Relaxed surfaces of CsAsOF2 (P212121)

Miller indices refer to the conventional cell with roughly a = 6.1 Å, b = 4.9 Å, c = 13.8 Å. A slab's termination, or an adsorbate's site, needn't be the most stable one. Unless it was free, the lattice is the bulk crystal's, which may come from another functional.

A (100) slab (8 As, 8 Cs, 16 F and 8 O atoms), relaxed in r2SCAN:
40
Lattice="4.8797 0 0 0 13.883 0 0 0 28.3506" pbc="T T F"
F 0.046 1.825 8.269
As 0.009 3.612 8.642
Cs 2.432 7.076 8.893
F 4.873 5.886 9.108
O 1.717 3.642 9.152
Cs 4.859 13.478 10.108
O 4.167 3.345 10.268
F 2.428 1.334 10.364
As 2.445 3.266 10.749
F 2.484 5.23 11.1
F 2.417 12.136 11.158
As 2.44 10.204 11.478
F 2.436 8.229 11.855
O 0.715 10.278 11.941
Cs 0.024 6.419 12.057
O 3.159 10.493 13.094
F 4.835 12.605 13.101
Cs 2.409 0.448 13.325
As 0.002 10.624 13.554
F 0.024 8.714 13.967
F 4.856 1.772 14.384
As 4.878 3.683 14.797
Cs 2.471 7.389 15.025
O 1.721 3.552 15.257
F 0.045 5.664 15.25
Cs 4.856 13.361 16.294
O 4.165 3.337 16.41
F 2.444 1.287 16.496
As 2.439 3.263 16.873
F 2.463 5.194 17.193
F 2.396 12.172 17.25
As 2.435 10.207 17.602
F 2.452 8.276 17.987
O 0.713 10.287 18.082
Cs 0.021 6.536 18.242
O 3.163 10.584 19.199
F 0.006 12.827 19.242
Cs 2.447 0.134 19.458
As 4.871 10.554 19.709
F 4.833 8.766 20.081

A (100) slab (8 As, 8 Cs, 16 F and 8 O atoms), relaxed in r2SCAN with the first 18 atoms held:
40
Lattice="4.8797 0 0 0 13.883 0 0 0 27.5356" pbc="T T F"
F 2.474 1.283 11.326
Cs 0.013 13.399 11.37
As 2.44 3.27 11.727
F 2.43 5.197 12.054
F 2.45 12.139 12.402
As 2.44 10.212 12.729
Cs 4.867 6.458 13.087
F 2.406 8.225 13.13
O 0.715 10.319 13.186
O 3.155 10.505 14.349
Cs 2.427 0.484 14.449
F 4.846 12.6 14.405
As 0 10.613 14.807
F 0.01 8.686 15.134
F 4.87 1.744 15.481
As 0 3.671 15.809
F 0.034 5.658 16.21
Cs 2.453 7.425 16.166
As 4.506 10.525 7.942
O 2.882 10.616 8.134
Cs 2.437 0.248 8.435
F 0.093 12.197 8.654
F 4.863 1.732 9.177
F 0.075 9.594 9.473
As 0.001 3.734 9.645
Cs 2.442 7.614 9.926
O 1.715 3.557 10.108
F 0.044 5.676 10.098
O 4.161 3.36 11.248
O 1.722 3.581 16.288
F 2.484 1.265 17.437
O 4.155 3.385 17.427
Cs 0.002 13.211 17.609
As 2.441 3.208 17.89
F 2.514 11.231 18.062
F 2.423 5.209 18.358
F 2.533 8.627 18.882
Cs 4.877 6.694 19.1
O 0.442 10.208 19.401
As 2.067 10.3 19.593

A (101) slab (8 As, 8 Cs, 16 F and 8 O atoms), relaxed in r2SCAN with the first 16 atoms held:
40
Lattice="4.8797 0 0 0 15.1879 0 0 0 26.4628" pbc="T T F"
O 4.165 3.323 10.985
F 2.43 5.305 10.965
As 0 11.371 11.285
As 2.44 3.411 11.447
Cs 4.867 6.875 11.397
F 2.474 1.431 11.886
F 0.01 9.742 12.365
Cs 0.013 15.022 12.643
Cs 2.453 9.009 13.82
F 2.45 14.288 14.098
F 0.034 7.412 14.577
As 0 5.432 15.016
Cs 2.427 1.967 15.065
As 2.44 12.66 15.178
F 4.87 3.538 15.498
O 1.725 5.519 15.477
Cs 2.452 6.384 8.338
F 2.419 11.828 8.464
F 0.025 5.063 8.932
As 4.875 2.955 9.378
As 2.432 10.265 9.448
Cs 2.418 14.528 9.369
F 4.858 1.094 9.771
O 1.719 3.054 9.835
O 0.726 10.458 9.924
F 4.841 13.086 10.214
F 2.431 8.324 10.551
O 3.161 11.074 10.877
O 0.721 12.956 15.585
F 4.871 0.519 15.912
F 2.401 10.945 16.248
O 3.165 13.573 16.538
O 4.158 5.789 16.627
F 2.418 7.749 16.692
As 4.872 13.766 17.015
As 2.435 5.888 17.085
Cs 4.858 9.503 17.094
F 2.465 3.78 17.531
F 4.859 12.202 17.999
Cs 0.012 2.459 18.125

A (012) slab (12 As, 12 Cs, 24 F and 12 O atoms), relaxed in r2SCAN with the first 24 atoms held:
60
Lattice="6.1591 0 0 0 16.9701 0 0 0 28.3502" pbc="T T F"
F 4.793 1.385 12.166
F 1.714 5.631 12.192
F 4.446 9.859 12.182
F 1.366 14.127 12.176
O 5.578 15.869 12.539
As 2.041 7.213 13.292
As 1.039 15.698 13.292
Cs 2.398 11.695 13.445
Cs 0.681 3.195 13.466
O 3.661 6.562 13.708
F 3.717 3.875 13.887
F 5.522 12.321 13.943
F 2.442 8.858 14.407
F 0.637 0.334 14.463
O 0.581 14.618 14.642
Cs 3.761 1.015 14.884
Cs 5.478 9.485 14.905
As 4.118 5.482 15.058
As 5.12 13.967 15.058
O 2.498 5.311 15.811
F 1.714 2.824 16.184
F 4.446 7.052 16.174
F 1.366 11.321 16.168
F 4.793 15.549 16.158
F 2.011 8.688 7.918
As 2.435 10.219 8.868
O 5.007 1.835 9.006
As 0.472 1.64 9.211
Cs 0.842 6.566 9.452
Cs 2.257 14.874 9.495
O 3.708 9.422 9.771
F 3.755 6.717 9.884
F 1.01 9.848 9.866
F 5.425 15.075 9.912
F 2.539 11.909 10.136
F 0.825 3.133 10.337
O 0.509 0.4 10.585
Cs 3.774 3.857 10.824
Cs 5.515 12.261 10.863
As 4.13 8.292 11.087
As 5.058 16.763 11.081
O 2.506 8.103 11.823
O 5.585 13.077 16.528
As 1.978 4.416 17.269
As 1.051 12.888 17.263
Cs 0.695 0.352 17.526
Cs 2.436 8.918 17.487
O 3.589 3.809 17.766
F 3.905 1.076 18.013
F 5.619 9.27 18.214
F 2.345 6.105 18.438
F 4.089 11.332 18.484
F 0.675 14.463 18.466
O 0.629 11.758 18.579
Cs 5.337 6.306 18.856
Cs 3.922 14.614 18.898
As 3.551 2.569 19.139
O 1.928 2.374 19.344
As 5.515 10.961 19.482
F 5.09 12.491 20.433

A (102) slab (12 As, 12 Cs, 24 F and 12 O atoms), relaxed in r2SCAN:
60
Lattice="4.8797 0 0 0 18.5601 0 0 0 29.953" pbc="T T F"
F 2.258 14.03 8.133
Cs 2.318 16.828 8.059
F 4.736 0.516 8.185
As 3.835 2.016 8.772
F 4.754 15.883 9.352
F 2.661 0.876 9.634
As 2.296 12.924 9.636
Cs 2.307 9.037 9.808
O 0.579 13.278 9.996
O 4.717 2.488 10.07
O 3.024 14.236 10.635
F 4.751 8.06 10.716
As 4.743 14.602 10.954
Cs 0.217 18.279 11.347
F 2.306 11.669 11.356
As 4.771 6.166 11.747
O 1.617 6.469 12.099
Cs 2.393 2.844 12.396
F 4.717 13.461 12.545
Cs 4.746 10.538 12.614
F 2.308 8.918 12.695
F 4.824 4.565 12.753
F 2.65 18.387 12.831
O 4.058 7.019 13.158
As 2.331 7.174 13.595
F 0.035 1.476 13.97
Cs 2.318 13.333 14.214
F 2.372 5.356 14.419
As 2.582 17.141 14.385
O 0.855 17.571 14.565
O 3.295 18.445 15.388
F 4.812 12.1 15.534
As 0.143 0.314 15.568
Cs 4.758 4.123 15.739
F 2.475 15.98 15.983
As 4.771 10.281 16.358
O 1.618 10.437 16.795
F 0.21 17.628 17.122
F 2.385 12.89 17.2
Cs 2.306 6.917 17.339
F 4.748 8.538 17.258
F 2.278 3.995 17.408
Cs 4.833 14.611 17.557
O 4.057 10.986 17.854
As 2.331 11.29 18.206
F 4.746 5.787 18.597
Cs 2.657 17.737 18.606
As 2.303 2.854 18.999
F 2.311 9.395 19.237
O 0.585 3.219 19.318
O 2.277 14.967 19.883
O 3.019 4.177 19.957
Cs 4.747 8.419 20.145
As 4.735 4.532 20.317
F 0.221 16.579 20.319
F 2.315 1.573 20.601
As 1.395 15.439 21.181
F 4.698 3.426 21.82
F 2.296 16.94 21.768
Cs 4.758 0.627 21.894
